Relaxed surfaces of TiZnAl8Pt5Ni5 (I-4)

Miller indices refer to the conventional cell with roughly a = 9.5 Å, c = 5.9 Å. A slab's termination, or an adsorbate's site, needn't be the most stable one. Unless it was free, the lattice is the bulk crystal's, which may come from another functional.

A (120) slab (32 Al, 20 Ni, 20 Pt, 4 Ti and 4 Zn atoms), relaxed in RPBE:
80
Lattice="6.0015 0 0 0 21.5611 0 0 0 21.3037" pbc="T T F"
Zn 0.018 15.094 7.225
Al 0.012 19.466 7.348
Pt 4.501 0.05 7.403
Al 0.008 2.204 7.375
Al 2.992 2.199 7.384
Al 0 6.482 7.357
Al 3.001 6.485 7.403
Al 0.03 10.742 7.376
Al 2.988 10.777 7.427
Ti 3.013 15.083 7.371
Al 2.997 19.442 7.364
Ni 1.504 0.032 7.53
Pt 4.514 4.341 7.506
Pt 4.505 8.632 7.508
Pt 4.501 17.333 7.47
Ni 1.5 4.349 7.594
Ni 1.497 8.639 7.594
Ni 1.472 12.899 7.63
Pt 4.513 12.861 7.562
Ni 1.493 17.297 7.55
Ti 5.98 0.011 9.497
Ni 4.474 15.096 9.542
Al 3.017 17.242 9.493
Al 5.985 17.237 9.513
Zn 3 0.005 9.55
Pt 1.494 2.23 9.611
Ni 4.508 2.196 9.63
Al 5.99 4.347 9.573
Al 3.021 4.365 9.563
Pt 1.504 6.491 9.58
Ni 4.499 6.482 9.642
Al 3.013 8.627 9.557
Al 5.984 8.614 9.567
Al 3.002 12.928 9.577
Al 5.993 12.951 9.619
Pt 1.511 15.097 9.576
Pt 1.478 19.361 9.625
Pt 1.48 10.781 9.682
Ni 4.521 10.783 9.711
Ni 4.519 19.407 9.664
Ni 1.519 8.622 11.64
Ni 1.521 17.247 11.593
Pt 4.481 17.248 11.622
Al 0.02 2.103 11.741
Al 2.989 2.121 11.73
Pt 4.495 4.238 11.693
Ni 1.507 4.273 11.674
Pt 4.478 8.669 11.678
Pt 4.512 12.932 11.728
Al 0.001 15.101 11.727
Al 2.992 15.079 11.684
Al 0.012 19.403 11.746
Al 2.983 19.415 11.737
Ni 1.498 21.548 11.662
Pt 4.505 21.539 11.724
Ti 2.98 6.458 11.807
Zn 6.001 6.463 11.753
Al 0.017 10.787 11.811
Al 2.984 10.793 11.79
Ni 1.474 12.933 11.761
Ni 4.5 2.119 13.709
Ni 4.473 15.131 13.674
Pt 1.512 15.169 13.742
Ni 4.498 19.391 13.71
Pt 1.513 2.128 13.797
Ni 4.505 6.437 13.774
Pt 1.5 10.696 13.834
Ni 4.494 10.733 13.753
Pt 1.504 19.398 13.796
Al 3.009 4.265 13.928
Al 5.993 4.269 13.92
Pt 1.5 6.419 13.901
Al 5.997 8.587 13.94
Ti 0.012 12.946 13.933
Al 3.031 17.287 13.928
Al 5.989 17.253 13.877
Al 0 21.544 13.901
Al 3.001 21.547 13.947
Al 3.012 8.564 13.955
Zn 3.019 12.936 14.079

A (120) slab with C added as an adsorbate (32 Al, 1 C, 20 Ni, 20 Pt, 4 Ti and 4 Zn atoms), relaxed in RPBE with the first 40 atoms held:
81
Lattice="6.0015 0 0 0 21.5611 0 0 0 21.3037" pbc="T T F"
Zn 0.018 15.094 5.975
Al 0.008 2.204 6.125
Al 2.992 2.199 6.134
Al 0 6.482 6.107
Al 0.03 10.742 6.126
Ti 3.013 15.083 6.121
Al 2.997 19.442 6.114
Al 0.012 19.466 6.098
Pt 4.501 0.05 6.153
Al 3.001 6.485 6.153
Al 2.988 10.777 6.177
Pt 4.501 17.333 6.22
Ni 1.504 0.032 6.28
Ni 1.5 4.349 6.344
Pt 4.514 4.341 6.256
Ni 1.497 8.639 6.344
Pt 4.505 8.632 6.258
Pt 4.513 12.861 6.312
Ni 1.493 17.297 6.3
Ni 1.472 12.899 6.38
Ti 5.98 0.011 8.247
Al 3.017 17.242 8.243
Zn 3 0.005 8.3
Al 5.99 4.347 8.323
Al 3.021 4.365 8.313
Pt 1.504 6.491 8.33
Al 3.013 8.627 8.307
Al 5.984 8.614 8.317
Al 3.002 12.928 8.327
Pt 1.511 15.097 8.326
Ni 4.474 15.096 8.292
Al 5.985 17.237 8.263
Pt 1.494 2.23 8.361
Ni 4.508 2.196 8.38
Ni 4.499 6.482 8.392
Pt 1.48 10.781 8.432
Al 5.993 12.951 8.369
Pt 1.478 19.361 8.375
Ni 4.519 19.407 8.414
Ni 4.521 10.783 8.461
Al 3.031 15.085 10.32
Ni 1.494 -0.002 10.425
Ni 1.507 4.298 10.418
Pt 4.49 4.258 10.438
Ni 1.509 8.639 10.391
Pt 4.482 8.689 10.429
Ni 1.497 17.265 10.377
Pt 4.521 17.278 10.394
Al 0.017 2.121 10.49
Al 2.986 2.14 10.479
Zn 5.998 6.481 10.506
Pt 4.535 12.937 10.479
Ni 1.455 12.96 10.495
Al 0.015 15.114 10.536
Al 0.013 19.422 10.481
Al 2.978 19.432 10.493
Pt 4.503 21.551 10.481
Ti 2.98 6.482 10.556
Al 0.018 10.822 10.57
Al 2.976 10.814 10.55
Pt 1.789 15.254 12.448
Ni 4.273 15.251 12.398
Pt 1.51 2.172 12.546
Ni 4.491 2.157 12.458
Ni 4.496 6.473 12.528
Ni 4.495 10.75 12.499
Ni 4.533 19.429 12.465
Pt 1.472 10.73 12.591
Pt 1.453 19.439 12.554
Al 2.986 0.015 12.695
Al 5.988 0.041 12.668
Al 3.005 4.306 12.677
Al 5.99 4.313 12.664
Pt 1.499 6.464 12.654
Al 3 8.623 12.689
Al 5.983 8.622 12.698
Al 5.977 17.229 12.729
Al 3.034 17.44 12.662
Zn 3.011 12.908 12.779
Ti 5.993 13.181 12.793
C 5.904 15.149 13.226

A (120) slab with C added as an adsorbate (32 Al, 1 C, 20 Ni, 20 Pt, 4 Ti and 4 Zn atoms), relaxed in RPBE with the first 40 atoms held:
81
Lattice="6.0015 0 0 0 21.5611 0 0 0 21.3037" pbc="T T F"
Zn 0.018 15.094 5.975
Al 0.008 2.204 6.125
Al 2.992 2.199 6.134
Al 0 6.482 6.107
Al 0.03 10.742 6.126
Ti 3.013 15.083 6.121
Al 2.997 19.442 6.114
Al 0.012 19.466 6.098
Pt 4.501 0.05 6.153
Al 3.001 6.485 6.153
Al 2.988 10.777 6.177
Pt 4.501 17.333 6.22
Ni 1.504 0.032 6.28
Ni 1.5 4.349 6.344
Pt 4.514 4.341 6.256
Ni 1.497 8.639 6.344
Pt 4.505 8.632 6.258
Pt 4.513 12.861 6.312
Ni 1.493 17.297 6.3
Ni 1.472 12.899 6.38
Ti 5.98 0.011 8.247
Al 3.017 17.242 8.243
Zn 3 0.005 8.3
Al 5.99 4.347 8.323
Al 3.021 4.365 8.313
Pt 1.504 6.491 8.33
Al 3.013 8.627 8.307
Al 5.984 8.614 8.317
Al 3.002 12.928 8.327
Pt 1.511 15.097 8.326
Ni 4.474 15.096 8.292
Al 5.985 17.237 8.263
Pt 1.494 2.23 8.361
Ni 4.508 2.196 8.38
Ni 4.499 6.482 8.392
Pt 1.48 10.781 8.432
Al 5.993 12.951 8.369
Pt 1.478 19.361 8.375
Ni 4.519 19.407 8.414
Ni 4.521 10.783 8.461
Ni 1.515 17.241 10.344
Ni 1.499 4.266 10.441
Ni 1.487 8.618 10.423
Pt 4.513 8.653 10.432
Al 3.018 10.805 10.445
Al 2.979 15.078 10.448
Pt 4.482 17.237 10.372
Ni 1.496 21.534 10.415
Al 0.019 2.093 10.493
Al 2.986 2.113 10.48
Pt 4.493 4.231 10.45
Ti 2.977 6.436 10.546
Zn 6.001 6.443 10.481
Ni 1.451 12.943 10.482
Pt 4.532 12.962 10.462
Al 0.008 15.097 10.486
Al 0.008 19.391 10.495
Al 2.983 19.401 10.484
Pt 4.503 21.531 10.472
Al 0.028 10.797 10.646
Ni 4.475 15.133 12.421
Ni 4.492 2.096 12.46
Ni 4.541 6.402 12.515
Ni 4.273 10.552 12.527
Pt 1.489 15.168 12.504
Pt 1.503 19.379 12.544
Ni 4.49 19.378 12.461
Pt 1.512 2.099 12.55
Pt 1.452 6.391 12.642
Pt 1.802 10.612 12.599
Al 5.977 17.243 12.633
Al 2.994 4.25 12.673
Al 5.982 4.222 12.696
Al 3.025 8.409 12.702
Al 5.989 8.629 12.741
Al 3.022 17.259 12.673
Al 3.001 21.525 12.704
Al 5.995 21.521 12.653
Ti 5.991 12.811 12.76
Zn 3.01 12.98 12.761
C 5.91 10.825 13.199
